Relaxed structures: F-43m GaP(110) on Fm-3m NaF(100)

5 cells of GaP(110) on 10 of NaF(100), with [1-11] along [010]; the film is strained by +4.1% and −4.9% in the plane and +0.9% along its normal. The learned potential PET-MAD placed the film on the substrate, for up to three pairs of terminations. DFT then relaxed up to 6 Å on each side of the interface, with the rest of the substrate held and the rest of the film rigid, and the same atoms of each slab alone.

The interface (80 F, 50 Ga, 80 Na and 50 P atoms), relaxed in r2SCAN+rVV10:
260
Lattice="-6.4288 6.4288 0 -9.6432 -6.4288 0 0 0 50.4" pbc="T T F"
F -9.641 -3.216 6.839
F -6.427 -3.216 6.839
F -12.855 -0.002 6.839
F -9.641 -0.002 6.839
F -6.427 -0.002 6.839
F -3.212 -0.002 6.839
F -9.641 3.213 6.839
F -6.427 3.213 6.839
F -3.212 3.213 6.839
F -6.427 6.427 6.839
Na -8.035 -4.824 6.875
Na -11.25 -1.61 6.875
Na -8.035 -1.61 6.875
Na -4.821 -1.61 6.875
Na -11.25 1.604 6.875
Na -8.035 1.604 6.875
Na -4.821 1.604 6.875
Na -1.607 1.604 6.875
Na -8.035 4.819 6.875
Na -4.821 4.819 6.875
Na -9.637 -6.426 9.149
Na -12.852 -3.212 9.149
Na -9.637 -3.212 9.149
Na -6.423 -3.212 9.149
Na -12.852 0.003 9.149
Na -9.637 0.003 9.149
Na -6.423 0.003 9.149
Na -3.209 0.003 9.149
Na -9.637 3.217 9.149
Na -6.423 3.217 9.149
F -11.243 -4.818 9.155
F -8.028 -4.818 9.155
F -14.457 -1.604 9.155
F -11.243 -1.604 9.155
F -8.028 -1.604 9.155
F -4.814 -1.604 9.155
F -11.243 1.611 9.155
F -8.028 1.611 9.155
F -4.814 1.611 9.155
F -8.028 4.825 9.155
Na -8.036 -4.822 11.443
F -9.643 -3.214 11.443
F -6.429 -3.214 11.443
Na -11.25 -1.607 11.443
Na -8.036 -1.607 11.443
Na -4.822 -1.607 11.443
F -12.857 0 11.443
F -9.643 0 11.443
F -6.429 0 11.443
F -3.214 0 11.443
F 0 0 11.443
Na -11.25 1.607 11.443
Na -8.036 1.607 11.443
Na -4.822 1.607 11.443
Na -1.607 1.607 11.443
F -9.643 3.214 11.443
F -6.429 3.214 11.443
F -3.214 3.214 11.443
Na -8.036 4.822 11.443
Na -4.822 4.822 11.443
F -8.036 -4.822 13.716
Na -9.643 -3.214 13.716
Na -6.429 -3.214 13.716
F -11.25 -1.607 13.716
F -8.036 -1.607 13.716
F -4.822 -1.607 13.716
Na -12.857 0 13.716
Na -9.643 0 13.716
Na -6.429 0 13.716
Na -3.214 0 13.716
Na 0 0 13.716
F -11.25 1.607 13.716
F -8.036 1.607 13.716
F -4.822 1.607 13.716
F -1.607 1.607 13.716
Na -9.643 3.214 13.716
Na -6.429 3.214 13.716
Na -3.214 3.214 13.716
F -8.036 4.822 13.716
F -4.822 4.822 13.716
Na -8.036 -4.822 15.989
F -9.643 -3.214 15.989
F -6.429 -3.214 15.989
Na -11.25 -1.607 15.989
Na -8.036 -1.607 15.989
Na -4.822 -1.607 15.989
F -12.857 0 15.989
F -9.643 0 15.989
F -6.429 0 15.989
F -3.214 0 15.989
F 0 0 15.989
Na -11.25 1.607 15.989
Na -8.036 1.607 15.989
Na -4.822 1.607 15.989
Na -1.607 1.607 15.989
F -9.643 3.214 15.989
F -6.429 3.214 15.989
F -3.214 3.214 15.989
Na -8.036 4.822 15.989
Na -4.822 4.822 15.989
Na -9.648 -6.421 18.291
F -8.045 -4.826 18.289
Na -9.646 -3.21 18.281
Na -6.436 -3.213 18.284
F -11.272 -1.608 18.27
F -8.039 -1.607 18.261
F -4.822 -1.611 18.267
Na -12.863 0.011 18.282
Na -9.645 0.001 18.262
Na -6.423 -0.005 18.286
Na -3.219 -0.008 18.289
F -11.261 1.606 18.259
F -8.026 1.609 18.263
F -4.82 1.611 18.294
F -1.61 1.605 18.283
Na -9.642 3.215 18.267
Na -6.428 3.203 18.29
Na -3.216 3.202 18.288
F -8.018 4.822 18.28
F -4.824 4.82 18.252
F -9.675 -3.211 20.549
F -9.665 -0.001 20.502
Na -11.259 1.619 20.533
Na -8.024 1.599 20.544
F -9.627 3.215 20.511
Na -4.835 4.824 20.46
Na -8.064 -4.802 20.619
F -6.444 -3.218 20.562
Na -11.268 -1.599 20.552
Na -8.045 -1.606 20.552
Na -4.821 -1.62 20.571
F -12.913 -0.015 20.611
F -6.416 -0.008 20.567
F -3.209 -0.002 20.563
Na -4.824 1.588 20.631
Na -1.603 1.592 20.574
F -6.379 3.229 20.642
F -3.259 3.242 20.623
Na -8.021 4.812 20.579
F -6.395 6.395 20.634
F -8.067 1.528 22.748
F -11.213 1.664 22.747
F -11.337 -1.554 22.781
F -8.105 -1.62 22.775
F -4.779 -1.612 22.825
Na -9.682 -0.002 22.773
F -1.611 1.595 22.792
Na -9.62 3.196 22.789
F -7.988 4.757 22.797
F -8.094 -4.818 22.893
Na -12.78 -3.272 22.935
Na -9.707 -3.186 22.865
Na -6.425 -3.184 22.914
Na -6.436 -0.052 22.919
Na -3.188 -0.035 22.865
Na -12.789 0.148 22.927
F -4.799 1.63 22.943
Na -0.093 0.031 23.103
Na -6.517 3.095 23.077
F -14.601 -1.464 24.167
P -12.217 -3.01 25.79
P -7.119 -1.692 25.753
P -1.989 -0.415 25.756
P -12.898 0.879 25.769
P -7.775 2.163 25.759
Ga -13.837 -1.313 25.94
Ga -7.894 -3.843 26.317
Ga -3.398 1.32 26.337
Ga -8.535 0.026 26.355
Ga -9.187 3.89 26.359
Ga -11.157 -2.635 27.833
Ga -6.013 -1.342 27.828
Ga -0.847 -0.064 27.817
Ga -11.812 1.208 27.819
Ga -6.652 2.553 27.825
P -5.639 4.717 27.794
P -9.524 -4.292 27.899
P -10.176 -0.44 27.906
P -5.048 0.858 27.891
P -10.828 3.413 27.907
Ga -8.234 -3.908 29.839
P -12.411 -2.993 29.806
P -7.264 -1.709 29.806
Ga -14.049 -1.338 29.788
P -2.113 -0.42 29.795
Ga -8.881 -0.038 29.844
P -13.049 0.852 29.806
Ga -3.743 1.243 29.833
P -7.902 2.156 29.802
Ga -9.527 3.819 29.842
P -9.527 -4.283 31.755
Ga -11.144 -2.622 31.755
Ga -6.001 -1.337 31.755
P -10.17 -0.426 31.755
Ga -0.858 -0.051 31.755
P -5.027 0.86 31.755
Ga -11.787 1.235 31.755
Ga -6.644 2.521 31.755
P -10.813 3.431 31.755
P -5.67 4.717 31.755
Ga -8.251 -3.908 33.694
P -12.42 -2.997 33.694
P -7.277 -1.712 33.694
Ga -14.037 -1.337 33.694
P -2.134 -0.426 33.694
Ga -8.894 -0.051 33.694
P -13.063 0.86 33.694
Ga -3.751 1.235 33.694
P -7.92 2.146 33.694
Ga -9.537 3.807 33.694
P -9.527 -4.283 35.633
Ga -11.144 -2.622 35.633
Ga -6.001 -1.337 35.633
P -10.17 -0.426 35.633
Ga -0.858 -0.051 35.633
P -5.027 0.86 35.633
Ga -11.787 1.235 35.633
Ga -6.644 2.521 35.633
P -10.813 3.431 35.633
P -5.67 4.717 35.633
Ga -8.251 -3.908 37.572
P -12.42 -2.997 37.572
P -7.277 -1.712 37.572
Ga -14.037 -1.337 37.572
P -2.134 -0.426 37.572
Ga -8.894 -0.051 37.572
P -13.063 0.86 37.572
Ga -3.751 1.235 37.572
P -7.92 2.146 37.572
Ga -9.537 3.807 37.572
P -9.506 -4.275 39.523
Ga -11.129 -2.611 39.485
Ga -5.986 -1.326 39.485
P -10.149 -0.417 39.523
Ga -0.843 -0.04 39.485
P -5.006 0.868 39.523
Ga -11.772 1.246 39.485
Ga -6.629 2.532 39.485
P -10.792 3.44 39.523
P -5.649 4.725 39.523
P -12.414 -3.003 41.427
P -7.271 -1.717 41.427
P -2.128 -0.432 41.427
P -13.057 0.854 41.427
P -7.914 2.14 41.427
Ga -8.248 -3.918 41.516
Ga -14.034 -1.346 41.516
Ga -8.891 -0.061 41.516
Ga -3.748 1.225 41.516
Ga -9.534 3.797 41.516
Ga -10.771 -2.534 42.999
Ga -5.628 -1.248 42.999
Ga -0.485 0.037 42.999
Ga -11.414 1.323 42.999
Ga -6.271 2.609 42.999
P -9.356 -4.261 43.59
P -9.998 -0.404 43.59
P -4.856 0.882 43.59
P -10.641 3.453 43.59
P -5.498 4.739 43.59

The strained slab of F-43m GaP(110) alone (50 Ga and 50 P atoms), relaxed in r2SCAN+rVV10:
100
Lattice="-6.4288 6.4288 0 -9.6432 -6.4288 0 0 0 32" pbc="T T F"
P -12.257 -2.989 7.059
P -7.112 -1.703 7.059
P -1.97 -0.418 7.059
P -12.899 0.869 7.059
P -7.754 2.153 7.059
Ga -7.883 -3.834 7.663
Ga -13.669 -1.263 7.663
Ga -8.526 0.022 7.663
Ga -3.383 1.308 7.662
Ga -9.168 3.878 7.662
Ga -11.157 -2.634 9.137
Ga -6.014 -1.349 9.136
Ga -0.871 -0.063 9.137
Ga -11.8 1.223 9.137
Ga -6.657 2.508 9.136
P -9.532 -4.297 9.229
P -10.174 -0.439 9.229
P -5.031 0.846 9.229
P -10.817 3.418 9.229
P -5.674 4.703 9.229
P -12.404 -2.996 11.133
P -7.261 -1.71 11.133
P -2.118 -0.425 11.133
P -13.047 0.861 11.133
P -7.903 2.147 11.133
Ga -8.244 -3.903 11.174
Ga -14.03 -1.332 11.174
Ga -8.887 -0.046 11.174
Ga -3.744 1.24 11.174
Ga -9.53 3.811 11.174
P -9.532 -4.289 13.092
Ga -11.149 -2.628 13.092
Ga -6.006 -1.342 13.092
P -10.175 -0.431 13.092
Ga -0.863 -0.056 13.092
P -5.032 0.854 13.092
Ga -11.792 1.23 13.092
Ga -6.649 2.515 13.092
P -10.818 3.426 13.092
P -5.675 4.712 13.092
Ga -8.256 -3.913 15.031
P -12.425 -3.003 15.031
P -7.282 -1.717 15.031
Ga -14.042 -1.342 15.031
P -2.139 -0.431 15.031
Ga -8.899 -0.056 15.031
P -13.068 0.854 15.031
Ga -3.756 1.23 15.031
P -7.925 2.14 15.031
Ga -9.542 3.801 15.031
P -9.532 -4.289 16.97
Ga -11.149 -2.628 16.97
Ga -6.006 -1.342 16.97
P -10.175 -0.431 16.97
Ga -0.863 -0.056 16.97
P -5.032 0.854 16.97
Ga -11.792 1.23 16.97
Ga -6.649 2.515 16.97
P -10.818 3.426 16.97
P -5.675 4.712 16.97
Ga -8.256 -3.913 18.908
P -12.425 -3.003 18.909
P -7.282 -1.717 18.909
Ga -14.042 -1.342 18.908
P -2.139 -0.431 18.909
Ga -8.899 -0.056 18.908
P -13.068 0.854 18.909
Ga -3.756 1.23 18.908
P -7.925 2.14 18.909
Ga -9.542 3.801 18.908
Ga -11.134 -2.617 20.822
Ga -5.991 -1.331 20.822
Ga -0.848 -0.045 20.822
Ga -11.777 1.24 20.822
Ga -6.634 2.526 20.822
P -9.511 -4.28 20.86
P -10.154 -0.423 20.86
P -5.011 0.863 20.86
P -10.797 3.434 20.86
P -5.654 4.72 20.86
P -12.42 -3.009 22.764
P -7.277 -1.723 22.764
P -2.134 -0.437 22.764
P -13.062 0.849 22.764
P -7.92 2.134 22.764
Ga -8.253 -3.923 22.853
Ga -14.039 -1.352 22.853
Ga -8.896 -0.066 22.853
Ga -3.753 1.22 22.853
Ga -9.539 3.791 22.853
Ga -10.776 -2.54 24.336
Ga -5.633 -1.254 24.336
Ga -0.49 0.032 24.336
Ga -11.419 1.318 24.336
Ga -6.276 2.603 24.336
P -9.361 -4.267 24.926
P -10.004 -0.409 24.926
P -4.861 0.876 24.926
P -10.647 3.448 24.926
P -5.504 4.734 24.926
